Relaxed surfaces of Cu5V2O10 (P21/c)

Miller indices refer to the conventional cell with roughly a = 8.4 Å, b = 6.1 Å, c = 16.2 Å, beta = 108.1°. A slab's termination, or an adsorbate's site, needn't be the most stable one. Unless it was free, the lattice is the bulk crystal's, which may come from another functional.

A (001) slab (20 Cu, 40 O and 8 V atoms), relaxed in r2SCAN+U:
68
Lattice="6.1717 0 0 -0.0064 8.3774 0 0 0 29.3635" pbc="T T F"
O 4.985 0.979 7.376
O 5.034 4.697 7.424
Cu 4.953 2.839 7.549
O 3.159 3.2 8.32
Cu 3.512 5.149 8.391
O 0.26 7.14 8.411
Cu 0.278 5.125 8.53
O 3.743 7.094 8.585
V 5.077 8.197 8.595
O 0.379 3.037 8.808
V 1.986 2.523 9.403
O 1.919 5.457 9.412
O 2.078 0.873 9.469
Cu 1.944 7.381 9.463
O 5.221 0.752 10.082
Cu 5.395 2.653 10.38
O 5.214 4.547 10.527
O 2.142 3.153 10.994
Cu 2.305 5.057 11.243
O 2.086 6.956 11.531
O 5.231 6.86 11.918
Cu 4.947 0.338 12.005
V 5.116 5.223 12.107
O 4.95 2.263 12.208
O 3.536 4.752 12.729
O 0.756 0.695 12.922
O 0.264 4.529 13.05
V 1.939 7.827 13.016
Cu 0.474 2.568 13.103
O 3.511 0.189 13.35
Cu 3.55 2.817 13.35
O 1.911 3.009 14.281
O 1.533 6.791 14.258
Cu 1.651 4.915 14.379
Cu 4.548 0.172 14.968
O 4.287 2.078 15.068
O 4.664 6.674 15.096
Cu 2.649 2.272 16
O 2.688 4.898 15.998
Cu 5.726 2.518 16.243
O 5.941 0.56 16.291
V 4.253 5.637 16.334
O 5.442 4.39 16.426
O 2.664 0.339 16.623
O 1.248 2.826 17.142
V 1.076 8.242 17.24
Cu 1.249 4.75 17.341
O 0.964 6.605 17.434
O 4.117 6.512 17.818
Cu 3.89 0.031 18.113
O 4.053 1.933 18.365
O 0.975 0.541 18.819
Cu 0.801 2.434 18.969
O 0.981 4.335 19.268
O 4.12 4.218 19.878
Cu 4.249 6.085 19.891
O 4.277 8.008 19.944
V 4.215 2.568 19.951
O 5.822 2.056 20.544
V 1.117 5.267 20.754
O 2.448 6.373 20.76
Cu 5.916 8.336 20.825
O 5.934 6.321 20.943
O 3.048 1.89 21.039
Cu 2.685 8.317 20.964
Cu 1.251 2.251 21.807
O 1.167 0.393 21.925
O 1.22 4.108 21.975

A (001) slab (20 Cu, 40 O and 8 V atoms), relaxed in r2SCAN+U:
68
Lattice="6.1717 0 0 -0.0064 8.3774 0 0 0 29.3607" pbc="T T F"
O 4.266 2.142 7.448
O 4.286 6.806 7.38
Cu 4.33 0.287 7.557
O 6.084 0.625 8.424
Cu 5.77 2.603 8.446
O 2.847 4.58 8.415
Cu 2.839 2.572 8.535
O 5.543 4.555 8.594
V 4.201 5.642 8.597
O 2.715 0.506 8.833
O 1.21 2.902 9.427
Cu 1.175 4.825 9.492
O 1.056 6.695 9.522
V 1.122 8.346 9.462
O 4.072 6.581 10.081
Cu 3.909 0.111 10.375
O 4.095 2 10.544
O 0.959 0.596 11.055
Cu 0.797 2.511 11.263
O 1.016 4.411 11.54
O 4.047 4.318 11.915
Cu 4.345 6.168 12
V 4.169 2.683 12.124
O 4.316 8.091 12.205
O 5.744 2.223 12.759
O 2.351 6.528 12.937
V 1.159 5.287 13.027
Cu 2.638 0.029 13.121
O 2.854 1.988 13.07
Cu 5.751 0.246 13.324
O 5.768 6.034 13.36
O 1.198 0.466 14.293
O 1.564 4.249 14.267
Cu 1.451 2.374 14.388
Cu 4.708 6.025 14.973
O 4.599 4.144 15.09
O 4.974 7.932 15.055
O 0.393 2.357 15.996
Cu 0.426 8.131 16.018
Cu 3.537 8.35 16.237
V 5.002 3.102 16.328
O 3.309 6.4 16.291
O 3.81 1.859 16.417
O 0.417 6.162 16.597
O 1.854 0.293 17.146
V 1.992 5.703 17.233
Cu 1.832 2.216 17.348
O 2.121 4.068 17.436
O 5.154 3.973 17.818
Cu 5.363 5.874 18.098
O 5.192 7.786 18.307
O 2.06 6.384 18.813
Cu 2.244 8.272 18.983
O 2.085 1.799 19.277
O 5.097 1.686 19.842
V 5.034 0.035 19.901
Cu 4.982 3.557 19.866
O 4.947 5.481 19.931
O 3.438 7.874 20.527
V 1.955 2.737 20.761
O 0.613 3.825 20.763
Cu 3.319 5.81 20.826
O 3.308 3.801 20.94
Cu 0.388 5.777 20.913
O 0.074 7.756 20.938
Cu 1.828 8.093 21.804
O 1.89 6.237 21.913
O 1.869 1.574 21.979
